Relaxed surfaces of Hf6NbN8 (Fm-3m)

Miller indices refer to the conventional cell with roughly a = 8.9 Å. A slab's termination, or an adsorbate's site, needn't be the most stable one. Unless it was free, the lattice is the bulk crystal's, which may come from another functional.

A (100) slab (12 Hf, 16 N and 2 Nb atoms), relaxed in RPBE with the first 15 atoms held:
30
Lattice="6.4024 0 0 0 6.4024 0 0 0 21.8647" pbc="T T F"
Hf 3.201 0 9.838
N 1.653 1.653 9.838
N 4.75 1.653 9.838
Hf 0 3.201 9.838
Nb 3.201 3.201 9.838
N 1.653 4.75 9.838
N 4.75 4.75 9.838
N 3.201 3.201 12.027
N 3.201 0 12.101
Hf 1.601 1.601 12.101
Hf 4.802 1.601 12.101
N 0 3.201 12.101
Hf 1.601 4.802 12.101
Hf 4.802 4.802 12.101
N 0 0 12.175
N 0 0 7.358
N 3.201 3.201 7.427
N 3.201 0 7.575
N 0 3.201 7.575
Hf 1.591 1.591 7.722
Hf 4.811 1.591 7.722
Hf 1.591 4.811 7.722
Hf 4.811 4.811 7.722
Nb 0 0 14.219
Hf 3.201 0 14.274
N 1.485 1.485 14.349
N 4.918 1.485 14.349
Hf 0 3.201 14.274
N 1.485 4.918 14.349
N 4.918 4.918 14.349

A (100) slab (12 Hf, 16 N and 2 Nb atoms), relaxed in RPBE with the first 15 atoms held:
30
Lattice="6.4024 0 0 0 6.4024 0 0 0 21.8647" pbc="T T F"
N 0 0 6.108
N 3.201 3.201 6.177
N 3.201 0 6.325
N 0 3.201 6.325
Hf 1.591 1.591 6.472
Hf 4.811 1.591 6.472
Hf 1.591 4.811 6.472
Hf 4.811 4.811 6.472
Hf 3.201 0 8.588
N 1.653 1.653 8.588
N 4.75 1.653 8.588
Hf 0 3.201 8.588
Nb 3.201 3.201 8.588
N 1.653 4.75 8.588
N 4.75 4.75 8.588
Hf 1.655 1.655 10.792
Hf 4.747 1.655 10.792
Hf 1.655 4.747 10.792
Hf 4.747 4.747 10.792
N 3.201 0 10.928
N 0 3.201 10.928
N 3.201 3.201 10.867
N 0 0 10.964
Nb 0 0 12.918
Hf 3.201 0 13.045
Hf 0 3.201 13.045
N 1.483 1.483 13.084
N 4.92 1.483 13.084
N 1.483 4.92 13.084
N 4.92 4.92 13.084

A (100) slab (12 Hf, 16 N and 2 Nb atoms), relaxed in RPBE with the first 15 atoms held:
30
Lattice="6.4024 0 0 0 6.4024 0 0 0 21.8647" pbc="T T F"
Hf 3.201 0 6.341
N 1.485 1.485 6.266
N 4.918 1.485 6.266
Hf 0 3.201 6.341
N 1.485 4.918 6.266
N 4.918 4.918 6.266
Nb 0 0 6.395
N 0 0 8.44
N 3.201 0 8.514
Hf 1.601 1.601 8.514
Hf 4.802 1.601 8.514
N 0 3.201 8.514
Hf 1.601 4.802 8.514
Hf 4.802 4.802 8.514
N 3.201 3.201 8.588
Hf 3.201 0 10.719
Hf 0 3.201 10.719
N 1.608 1.608 10.795
N 4.795 1.608 10.795
Nb 3.201 3.201 10.804
N 1.608 4.795 10.795
N 4.795 4.795 10.795
Hf 1.589 1.589 12.888
Hf 4.813 1.589 12.888
Hf 1.589 4.813 12.888
Hf 4.813 4.813 12.888
N 3.201 0 13.015
N 0 3.201 13.015
N 3.201 3.201 13.189
N 0 0 13.271

A (100) slab with H added as an adsorbate (1 H, 12 Hf, 16 N and 2 Nb atoms), relaxed in RPBE with the first 15 atoms held:
31
Lattice="6.4024 0 0 0 6.4024 0 0 0 21.8647" pbc="T T F"
N 0 0 6.108
N 3.201 3.201 6.177
N 3.201 0 6.325
N 0 3.201 6.325
Hf 1.591 1.591 6.472
Hf 4.811 1.591 6.472
Hf 1.591 4.811 6.472
Hf 4.811 4.811 6.472
Hf 3.201 0 8.588
N 1.653 1.653 8.588
N 4.75 1.653 8.588
Hf 0 3.201 8.588
Nb 3.201 3.201 8.588
N 1.653 4.75 8.588
N 4.75 4.75 8.588
Hf 1.623 1.658 10.807
Hf 4.78 1.658 10.807
Hf 1.628 4.74 10.814
Hf 4.775 4.74 10.814
N 0 3.199 10.915
N 3.201 3.197 10.866
N 3.201 0.006 10.952
N 0 6.384 10.96
Nb 0 6.32 12.941
Hf 3.201 0.027 13.068
N 1.47 1.495 13.075
N 4.932 1.495 13.075
N 1.513 4.98 13.055
N 4.89 4.98 13.055
Hf 0 3.054 13.353
H 0 3.179 15.228

A (100) slab with H added as an adsorbate (1 H, 12 Hf, 16 N and 2 Nb atoms), relaxed in RPBE with the first 15 atoms held:
31
Lattice="6.4024 0 0 0 6.4024 0 0 0 21.8647" pbc="T T F"
Hf 3.201 0 6.341
N 1.485 1.485 6.266
N 4.918 1.485 6.266
Hf 0 3.201 6.341
N 1.485 4.918 6.266
N 4.918 4.918 6.266
Nb 0 0 6.395
N 0 0 8.44
N 3.201 0 8.514
Hf 1.601 1.601 8.514
Hf 4.802 1.601 8.514
N 0 3.201 8.514
Hf 1.601 4.802 8.514
Hf 4.802 4.802 8.514
N 3.201 3.201 8.588
Hf 6.373 3.248 10.735
Hf 3.248 6.373 10.735
N 1.643 1.643 10.812
N 4.793 1.623 10.826
Nb 3.224 3.224 10.767
N 1.623 4.793 10.826
N 4.76 4.76 10.82
Hf 1.571 1.571 12.878
Hf 4.818 1.595 12.911
Hf 1.595 4.818 12.911
N 3.204 0.01 13.01
N 0.01 3.204 13.01
N 3.173 3.173 13.054
N 0.015 0.015 13.238
Hf 4.844 4.844 13.181
H 4.647 4.647 15.068
